Relaxed structures: monolayer WSi2N4 on Hf(0001)

The learned potential PET-MAD placed the sheet on the contact. DFT then relaxed the sheet and the contact's outer planes.

The sheet on a slab of the contact (Hf28N36Si18W9), relaxed in r2SCAN+rVV10:
91
Lattice="8.6756 0 0 -4.3378 7.5133 0 0 0 31.0284" pbc="T T F"
Hf 4.957 0.716 6.38
Hf -0.62 1.789 6.38
Hf 2.479 2.862 6.38
Hf 5.577 3.936 6.38
Hf 0 5.009 6.38
Hf 3.098 6.082 6.38
Hf -2.479 7.155 6.38
Hf 0 0 8.69
Hf 3.098 1.073 8.69
Hf 6.197 2.147 8.69
Hf 0.62 3.22 8.69
Hf 3.718 4.293 8.69
Hf -1.859 5.367 8.69
Hf 1.239 6.44 8.69
Hf 4.957 0.716 11.299
Hf -0.62 1.789 11.299
Hf 2.479 2.862 11.299
Hf 5.577 3.936 11.299
Hf 0 5.009 11.299
Hf 3.098 6.082 11.299
Hf -2.479 7.155 11.299
Hf 3.11 1.077 13.61
Hf 6.198 2.136 13.609
Hf 0.619 3.221 13.604
Hf 3.72 4.289 13.605
Hf -1.857 5.375 13.606
Hf 1.23 6.444 13.61
Hf 4.331 7.511 13.606
N 0.749 1.473 17.336
N 3.639 1.47 17.327
N 6.532 1.479 17.328
N -0.694 3.979 17.335
N 2.199 3.977 17.335
N 5.086 3.979 17.334
N -2.141 6.478 17.332
N 0.755 6.482 17.325
N 3.645 6.485 17.333
Si -0.697 2.309 17.823
Si 2.196 2.307 17.822
Si 5.084 2.309 17.82
Si -2.142 4.811 17.825
Si 0.753 4.814 17.821
Si 3.642 4.815 17.826
Si -3.585 7.316 17.825
Si -0.694 7.314 17.818
Si 2.198 7.32 17.818
N -0.696 2.308 19.556
N 2.197 2.308 19.556
N 5.086 2.308 19.554
N -2.142 4.812 19.558
N 0.751 4.814 19.555
N 3.642 4.814 19.558
N -3.586 7.316 19.558
N -0.695 7.316 19.553
N 2.197 7.318 19.553
W 2.197 0.638 20.807
W 5.088 0.639 20.806
W 7.98 0.639 20.807
W 0.751 3.143 20.807
W 3.642 3.143 20.807
W 6.534 3.142 20.807
W -0.695 5.647 20.807
W 2.196 5.648 20.807
W 5.088 5.647 20.809
N -0.696 2.308 22.058
N 2.196 2.308 22.058
N 5.088 2.308 22.058
N -2.141 4.812 22.058
N 0.751 4.813 22.058
N 3.642 4.813 22.058
N -3.587 7.317 22.058
N -0.695 7.317 22.057
N 2.196 7.318 22.057
Si -0.695 2.308 23.792
Si 2.196 2.308 23.792
Si 5.088 2.308 23.792
Si -2.141 4.812 23.792
Si 0.751 4.813 23.792
Si 3.642 4.813 23.792
Si -3.587 7.317 23.792
Si -0.695 7.317 23.791
Si 2.196 7.317 23.792
N 0.751 1.473 24.286
N 3.642 1.473 24.285
N 6.534 1.473 24.285
N -0.695 3.978 24.286
N 2.196 3.978 24.286
N 5.088 3.978 24.286
N -2.141 6.482 24.286
N 0.751 6.482 24.285
N 3.642 6.482 24.286

The sheet on a slab of the contact (Hf35N36Si18W9), relaxed in r2SCAN+rVV10:
98
Lattice="8.6756 0 0 -4.3378 7.5133 0 0 0 33.5126" pbc="T T F"
Hf 0 0 6.475
Hf 3.098 1.073 6.475
Hf 6.197 2.147 6.475
Hf 0.62 3.22 6.475
Hf 3.718 4.293 6.475
Hf -1.859 5.367 6.475
Hf 1.239 6.44 6.475
Hf 4.957 0.716 8.802
Hf -0.62 1.789 8.802
Hf 2.479 2.862 8.802
Hf 5.577 3.936 8.802
Hf 0 5.009 8.802
Hf 3.098 6.082 8.802
Hf -2.479 7.155 8.802
Hf 0 0 11.317
Hf 3.098 1.073 11.317
Hf 6.197 2.147 11.317
Hf 0.62 3.22 11.317
Hf 3.718 4.293 11.317
Hf -1.859 5.367 11.317
Hf 1.239 6.44 11.317
Hf 4.957 0.716 13.829
Hf -0.62 1.789 13.829
Hf 2.479 2.862 13.829
Hf 5.577 3.936 13.829
Hf 0 5.009 13.829
Hf 3.098 6.082 13.829
Hf -2.479 7.155 13.829
Hf 0.009 0.002 16.164
Hf 3.095 1.063 16.157
Hf 6.199 2.148 16.152
Hf 0.625 3.212 16.155
Hf 3.719 4.304 16.156
Hf -1.874 5.369 16.16
Hf 1.24 6.446 16.154
N 0.337 0.241 19.855
N 3.231 0.248 19.861
N 6.122 0.24 19.867
N -1.106 2.746 19.867
N 1.783 2.749 19.865
N 4.68 2.748 19.869
N 3.234 5.247 19.863
N -2.546 5.252 19.858
N 0.342 5.253 19.866
Si 1.783 1.078 20.349
Si 4.68 6.084 20.347
Si 4.678 1.078 20.355
Si 7.569 1.076 20.352
Si 0.339 3.583 20.358
Si 3.231 3.58 20.356
Si 6.126 3.583 20.354
Si -1.103 6.09 20.352
Si 1.788 6.084 20.357
N 1.785 1.077 22.084
N 4.678 1.077 22.088
N 7.57 1.076 22.087
N 0.34 3.583 22.09
N 3.231 3.581 22.089
N 6.125 3.583 22.088
N -1.105 6.088 22.086
N 1.788 6.085 22.089
N 4.679 6.086 22.083
W 0.34 1.912 23.338
W 3.232 1.912 23.338
W 6.124 1.912 23.338
W -1.106 4.418 23.339
W 1.787 4.416 23.34
W 4.678 4.417 23.338
W -2.551 6.921 23.337
W 0.341 6.921 23.339
W 3.233 6.921 23.338
N 1.786 1.077 24.588
N 4.678 1.078 24.589
N 7.57 1.077 24.589
N 0.34 3.582 24.59
N 3.233 3.581 24.59
N 6.124 3.582 24.589
N -1.106 6.087 24.589
N 1.787 6.086 24.59
N 4.679 6.086 24.588
Si 1.786 1.077 26.323
Si 4.678 1.078 26.323
Si 7.57 1.077 26.323
Si 0.34 3.582 26.324
Si 3.233 3.582 26.324
Si 6.124 3.582 26.323
Si -1.105 6.086 26.323
Si 1.787 6.086 26.324
Si 4.678 6.086 26.323
N 0.341 0.243 26.816
N 3.232 0.243 26.817
N 6.124 0.243 26.817
N -1.106 2.747 26.817
N 1.786 2.747 26.817
N 4.678 2.747 26.817
N -2.551 5.252 26.817
N 0.34 5.252 26.817
N 3.233 5.251 26.817
